Relaxed structures: Pnnm PtO2(010) on Pnma GdAlO3(001)

3 cells of PtO2(010) on 1 of GdAlO3(001), with [101] along [100]; the film is strained by −3.7% and −4.7% in the plane and +5.3% along its normal. The learned potential PET-MAD placed the film on the substrate, for up to three pairs of terminations. DFT then relaxed up to 6 Å on each side of the interface, with the rest of the substrate held and the rest of the film rigid, and the same atoms of each slab alone.

The strained slab of Pnnm PtO2(010) alone (60 O and 30 Pt atoms), relaxed in r2SCAN+rVV10:
90
Lattice="5.2782 0 0 0 7.4027 0 0 0 38.4" pbc="T T F"
O 1.97 2.338 7.344
O 3.729 4.805 7.344
O 0.21 7.273 7.344
Pt 0.838 1.278 8.516
Pt 2.598 3.746 8.516
Pt 4.357 6.214 8.516
O 2.215 0.327 9.659
O 4.846 0.322 9.725
O 1.327 2.79 9.725
O 3.975 2.794 9.659
O 0.456 5.262 9.66
O 3.087 5.257 9.725
Pt 3.526 1.254 10.872
Pt 0.007 3.722 10.873
Pt 1.767 6.19 10.873
O 4.855 2.17 12.038
O 1.336 4.637 12.038
O 3.096 7.105 12.038
O 2.221 2.167 12.098
O 3.98 4.635 12.098
O 0.461 7.103 12.098
Pt 0.871 1.268 13.249
Pt 2.63 3.735 13.249
Pt 4.389 6.203 13.249
O 4.801 0.365 14.4
O 1.283 2.833 14.4
O 3.042 5.301 14.4
O 2.164 0.365 14.465
O 3.924 2.832 14.465
O 0.405 5.3 14.465
Pt 3.515 1.259 15.624
Pt 5.274 3.727 15.624
Pt 1.755 6.194 15.624
O 2.228 2.152 16.846
O 4.868 2.151 16.781
O 1.349 4.619 16.781
O 3.988 4.62 16.846
O 0.469 7.087 16.846
O 3.109 7.086 16.781
Pt 0.877 1.258 18.006
Pt 2.637 3.726 18.006
Pt 4.396 6.193 18.006
O 2.164 0.365 19.229
O 4.801 0.365 19.163
O 1.283 2.833 19.163
O 3.924 2.832 19.229
O 0.405 5.3 19.229
O 3.042 5.301 19.163
Pt 3.515 1.259 20.388
Pt 5.274 3.727 20.388
Pt 1.755 6.194 20.388
O 4.868 2.151 21.545
O 1.349 4.619 21.545
O 3.109 7.086 21.545
O 2.228 2.152 21.61
O 3.988 4.62 21.61
O 0.469 7.087 21.61
Pt 0.877 1.258 22.769
Pt 2.637 3.726 22.769
Pt 4.396 6.193 22.769
O 4.801 0.365 23.927
O 1.283 2.833 23.927
O 3.042 5.301 23.927
O 2.164 0.365 23.992
O 3.924 2.832 23.992
O 0.405 5.3 23.992
Pt 3.515 1.259 25.152
Pt 5.274 3.727 25.152
Pt 1.755 6.194 25.152
O 2.21 2.168 26.338
O 4.863 2.16 26.31
O 1.344 4.628 26.31
O 3.969 4.636 26.338
O 0.451 7.104 26.338
O 3.103 7.095 26.31
Pt 0.884 1.251 27.52
Pt 2.644 3.719 27.52
Pt 4.403 6.186 27.52
O 2.217 0.318 28.628
O 3.977 2.786 28.628
O 0.458 5.253 28.628
O 4.861 0.315 28.779
O 1.342 2.782 28.779
O 3.102 5.25 28.779
Pt 3.459 1.298 29.843
Pt 5.218 3.765 29.843
Pt 1.7 6.233 29.843
O 4.566 2.368 31.024
O 1.047 4.836 31.024
O 2.806 7.303 31.024

The interface (14 Al, 14 Gd, 102 O and 30 Pt atoms), relaxed in r2SCAN+rVV10:
160
Lattice="5.2782 0 0 0 7.4027 0 0 0 56" pbc="T T F"
O 3.378 0.113 7.135
O 1.691 3.63 7.206
O 0.135 5.649 7.724
Gd 2.456 5.678 8.043
Gd 2.731 1.985 8.103
Al 0.186 3.82 8.196
Al 4.938 7.352 8.165
O 5.171 1.842 8.329
O 3.771 4.01 9.083
O 3.861 6.978 9.519
O 1.198 7.168 9.51
O 1.074 3.962 9.776
O 2.558 1.867 10.331
Gd 5.085 5.562 10.725
Gd 0.225 1.841 10.773
Al 2.645 3.71 10.766
Al 2.641 7.399 10.774
O 2.719 5.529 11.216
O 4.194 3.397 11.813
O 4.126 0.362 11.925
O 1.488 0.312 12.217
O 1.554 3.372 12.294
O 0.082 5.552 12.962
Gd 2.854 1.851 13.309
Al 0 0 13.359
Al 0 3.701 13.359
Gd 2.424 5.552 13.409
O 5.196 1.851 13.756
O 3.769 4.001 14.477
O 3.769 7.103 14.477
O 1.13 4.001 14.848
O 1.13 7.103 14.848
O 2.557 1.851 15.569
Gd 5.063 5.552 15.916
Al 2.639 0 15.966
Gd 0.215 1.851 16.016
Al 2.639 3.701 15.966
O 2.721 5.552 16.363
O 4.148 0.3 17.084
O 4.148 3.401 17.084
O 1.509 0.3 17.455
O 1.509 3.401 17.455
O 0.082 5.552 18.177
Gd 2.854 1.851 18.524
Al 0 0 18.573
Al 0 3.701 18.573
Gd 2.424 5.552 18.623
O 5.196 1.851 18.97
O 3.759 3.989 19.683
O 3.794 7.128 19.739
O 1.144 7.094 20.029
O 1.118 3.991 20.062
O 2.554 1.847 20.795
Gd 5.074 5.558 21.135
Gd 0.168 1.801 21.227
Al 2.617 3.698 21.162
Al 2.606 7.393 21.199
O 2.714 5.544 21.539
O 4.126 3.352 22.298
O 4.06 0.302 22.489
O 1.389 0.336 22.582
O 1.454 3.403 22.689
O 0.069 5.542 23.326
Gd 2.798 1.859 23.632
Al 5.191 3.72 23.792
Gd 2.44 5.489 23.815
Al 0.068 7.352 23.973
O 5.272 1.819 24.476
O 3.634 3.954 24.792
O 1.439 6.936 25.074
O 4.048 6.662 25.237
O 0.815 4.172 25.361
O 2.627 1.806 25.741
Pt 0.924 2.468 26.42
Pt 4.471 4.939 26.37
Pt 2.676 0.046 26.519
O 4.793 3.371 27.509
O 3.045 5.755 27.502
O 1.312 0.923 27.645
O 4.001 0.885 27.695
O 2.151 3.353 27.678
O 0.416 5.853 27.657
Pt 3.54 2.469 28.801
Pt 1.767 4.923 28.797
Pt 0.034 7.398 28.837
O 2.257 1.56 30.027
O 4.885 1.572 29.974
O 0.472 4.025 30.011
O 3.107 4.025 29.962
O 1.378 6.478 29.977
O 3.996 6.486 30.012
Pt 0.905 2.468 31.178
Pt 4.414 4.929 31.174
Pt 2.665 7.397 31.179
O 1.315 0.899 32.328
O 4.834 3.367 32.328
O 3.075 5.835 32.328
O 3.957 0.9 32.393
O 2.197 3.368 32.393
O 0.438 5.835 32.393
Pt 0.029 0.006 33.552
Pt 3.548 2.473 33.552
Pt 1.788 4.941 33.552
O 4.901 1.581 34.709
O 3.141 4.049 34.709
O 1.382 6.516 34.709
O 2.261 1.58 34.774
O 0.502 4.048 34.774
O 4.021 6.515 34.774
Pt 2.67 0.007 35.934
Pt 0.91 2.474 35.934
Pt 4.429 4.942 35.934
O 1.315 0.899 37.091
O 4.834 3.367 37.091
O 3.075 5.835 37.091
O 3.957 0.9 37.157
O 2.197 3.368 37.157
O 0.438 5.835 37.157
Pt 0.029 0.006 38.316
Pt 3.548 2.473 38.316
Pt 1.788 4.941 38.316
O 2.261 1.58 39.537
O 4.901 1.581 39.473
O 0.502 4.048 39.537
O 3.141 4.049 39.473
O 1.382 6.516 39.473
O 4.021 6.515 39.537
Pt 2.67 0.007 40.697
Pt 0.91 2.474 40.697
Pt 4.429 4.942 40.697
O 1.315 0.899 41.855
O 3.957 0.9 41.92
O 2.197 3.368 41.92
O 4.834 3.367 41.855
O 0.438 5.835 41.92
O 3.075 5.835 41.855
Pt 0.029 0.006 43.08
Pt 3.548 2.473 43.08
Pt 1.788 4.941 43.08
O 4.896 1.572 44.238
O 3.136 4.04 44.238
O 1.377 6.507 44.238
O 2.243 1.564 44.266
O 0.483 4.032 44.266
O 4.002 6.499 44.266
Pt 2.676 0.014 45.448
Pt 0.917 2.481 45.448
Pt 4.436 4.949 45.448
O 4.01 0.947 46.556
O 2.25 3.414 46.556
O 0.491 5.882 46.556
O 1.375 0.95 46.707
O 4.894 3.418 46.707
O 3.134 5.885 46.707
Pt 3.492 2.435 47.771
Pt 1.733 4.902 47.771
Pt 5.251 7.37 47.771
O 4.598 1.364 48.952
O 2.839 3.832 48.952
O 1.08 6.299 48.952
